Relaxed structures from a DFT study of Ti substituting for Si at the coincidence interface of Si-terminated CoSi2(111) with Ta-terminated WC-type TaN(0001)

They can include metastable forms and reference structures, such as a clean host or a free molecule. Learned potentials proposed many of the starting structures, and made any amorphous part.

A slab (Co35N36Si69Ta48Ti, net moment 2.5 μB), relaxed in r2SCAN with the first 45 atoms held:
189
Lattice="9.3964 3.255 0 -7.5171 6.51 0 0 0 37.41" pbc="T T F"
N -0.974 2.744 13.722
N -3.788 3.32 13.722
N 6.529 3.841 13.749
N 0.934 4.908 13.749
N -1.882 5.469 13.722
N -4.71 6.039 13.749
N -0.03 0.044 13.817
N 4.682 1.687 13.768
N 1.865 2.205 13.768
N 3.722 4.386 13.768
N 2.799 7.108 13.817
N -0.016 7.635 13.817
Ta -1.312 1.146 15.223
Ta 0.571 3.227 15.17
Ta -2.215 3.844 15.227
Ta -5.002 4.412 15.223
Ta 5.255 4.995 15.17
Ta -0.329 5.974 15.223
Ta -3.073 6.565 15.17
Ta 1.574 0.55 15.258
Ta 6.261 2.263 15.258
Ta 3.423 2.759 15.314
Ta 2.434 5.465 15.258
Ta 1.544 8.184 15.473
Si -0.207 0.553 17.38
Si 5.188 3.728 17.352
Si 1.702 3.803 17.352
Si 3.328 7.006 17.38
Si -0.368 7.228 17.38
Si -4.138 7.257 17.352
Si -2.215 3.844 17.686
Co -0.345 2.753 17.779
Co 7.234 2.831 17.846
Co -5.937 5.933 17.846
Co -2.204 6.009 17.779
Co 1.456 6.023 17.846
Co 5.302 6.026 17.779
Co 3.423 2.759 18.279
Si 1.526 1.652 18.813
Si -0.294 4.922 18.784
Si 7.155 4.897 18.784
Si -4.108 4.968 18.784
Si 3.413 4.956 18.813
Si -2.187 8.18 18.813
Si 1.544 8.184 18.778
Ti -0.645 4.392 4.392
Ta 1.548 0.587 6.497
Ta -1.274 1.134 6.484
Ta 6.245 2.222 6.498
Ta 3.426 2.755 6.495
Ta 0.623 3.287 6.528
Ta -2.237 3.836 6.525
Ta -5.039 4.384 6.496
Ta 5.297 4.929 6.494
Ta 2.48 5.472 6.485
Ta -0.33 6.039 6.53
Ta -3.152 6.555 6.481
Ta 1.544 8.19 6.503
N -0.021 0.045 7.976
N 4.677 1.677 7.971
N 1.874 2.202 7.989
N -0.963 2.754 7.976
N -3.803 3.295 7.986
N 6.554 3.843 7.971
N 3.736 4.386 7.971
N 0.923 4.932 7.98
N -1.904 5.476 7.976
N -4.722 6.014 7.971
N 2.795 7.102 7.975
N -0.016 7.664 7.994
Ta 1.544 0.588 9.412
Ta -1.275 1.131 9.406
Ta 6.243 2.219 9.412
Ta 3.425 2.758 9.409
Ta 0.606 3.3 9.412
Ta -2.216 3.844 9.407
Ta -5.038 4.388 9.409
Ta 5.299 4.929 9.404
Ta 2.483 5.473 9.409
Ta -0.333 6.018 9.416
Ta -3.153 6.558 9.401
Ta 1.544 8.187 9.423
N -0.024 0.042 10.879
N 4.678 1.678 10.865
N 1.861 2.212 10.868
N -0.964 2.754 10.859
N -3.786 3.305 10.859
N 6.555 3.842 10.861
N 3.731 4.386 10.865
N 0.921 4.93 10.864
N -1.897 5.473 10.859
N -4.722 6.016 10.861
N 2.792 7.103 10.879
N -0.016 7.645 10.882
Ta 1.541 0.589 12.331
Ta -1.28 1.123 12.32
Ta 6.244 2.214 12.331
Ta 3.423 2.759 12.331
Ta 0.607 3.297 12.305
Ta -2.215 3.844 12.3
Ta -5.039 4.396 12.32
Ta 5.297 4.929 12.304
Ta 2.485 5.475 12.331
Ta -0.325 6.014 12.321
Ta -3.152 6.562 12.303
Ta 1.544 8.184 12.375
Si -0.338 2.75 20.26
Si 7.189 2.765 20.27
Si -5.973 6.005 20.269
Si -2.203 6.015 20.261
Si 1.536 6.016 20.268
Si 5.297 6.026 20.257
Si 3.426 2.756 20.472
Co -4.086 4.934 21.033
Co -0.336 4.92 21.034
Co 7.175 4.94 21.032
Co 1.539 8.181 21.038
Co 1.513 1.65 21.071
Co 3.423 4.969 21.066
Co -2.178 8.164 21.072
Si -0.364 0.577 21.835
Si 1.537 3.846 21.839
Si 5.309 3.85 21.84
Si 3.427 7.127 21.839
Si -2.216 3.849 21.85
Si -4.089 7.089 21.86
Si -0.316 7.077 21.861
Si 1.557 1.662 23.376
Si -4.086 4.931 23.353
Si -0.335 4.927 23.355
Si 3.427 4.934 23.368
Si 7.181 4.947 23.352
Si -2.206 8.177 23.379
Si 1.533 8.176 23.358
Co -0.341 0.588 24.118
Co 1.548 3.84 24.126
Co 5.307 3.845 24.127
Co 3.426 7.106 24.127
Co -2.214 3.865 24.158
Co -4.072 7.087 24.162
Co -0.343 7.081 24.165
Si -0.335 2.757 24.866
Si 3.43 2.758 24.882
Si 7.183 2.755 24.87
Si -5.975 6.016 24.87
Si 1.551 6.008 24.878
Si 5.303 6.016 24.873
Si -2.21 6.011 24.997
Si -0.333 0.586 26.418
Si 1.543 3.841 26.429
Si 5.311 3.835 26.429
Si 3.433 7.106 26.43
Si -2.22 3.855 26.454
Si -4.074 7.099 26.454
Si -0.333 7.078 26.458
Co 7.194 2.747 27.166
Co -0.34 2.753 27.164
Co 3.426 2.767 27.185
Co -5.969 6.024 27.166
Co 1.564 6.006 27.182
Co 5.299 6.005 27.179
Co -2.208 6.011 27.355
Si 1.54 1.683 27.945
Si -4.108 4.914 27.932
Si -0.307 4.916 27.935
Si 7.181 4.91 27.939
Si -2.213 8.204 27.934
Si 1.564 8.182 27.943
Si 3.431 4.923 27.964
Si 3.426 2.746 29.479
Si 7.195 2.686 29.463
Si -0.39 2.78 29.463
Si -5.914 6.05 29.463
Si 1.548 6.016 29.479
Si 5.316 6.013 29.478
Co 1.489 1.747 30.231
Co 7.149 4.833 30.223
Co 3.432 4.924 30.248
Co -3.915 5.027 30.172
Co -0.499 5.022 30.174
Co -2.208 7.973 30.173
Co 1.647 8.193 30.227
Si -0.332 0.584 30.848
Si 5.302 3.671 30.833
Si 1.414 3.927 30.837
Si 3.575 7.171 30.836
Si -2.217 3.711 30.857
Si -4.197 7.166 30.863
Si -0.212 7.15 30.861
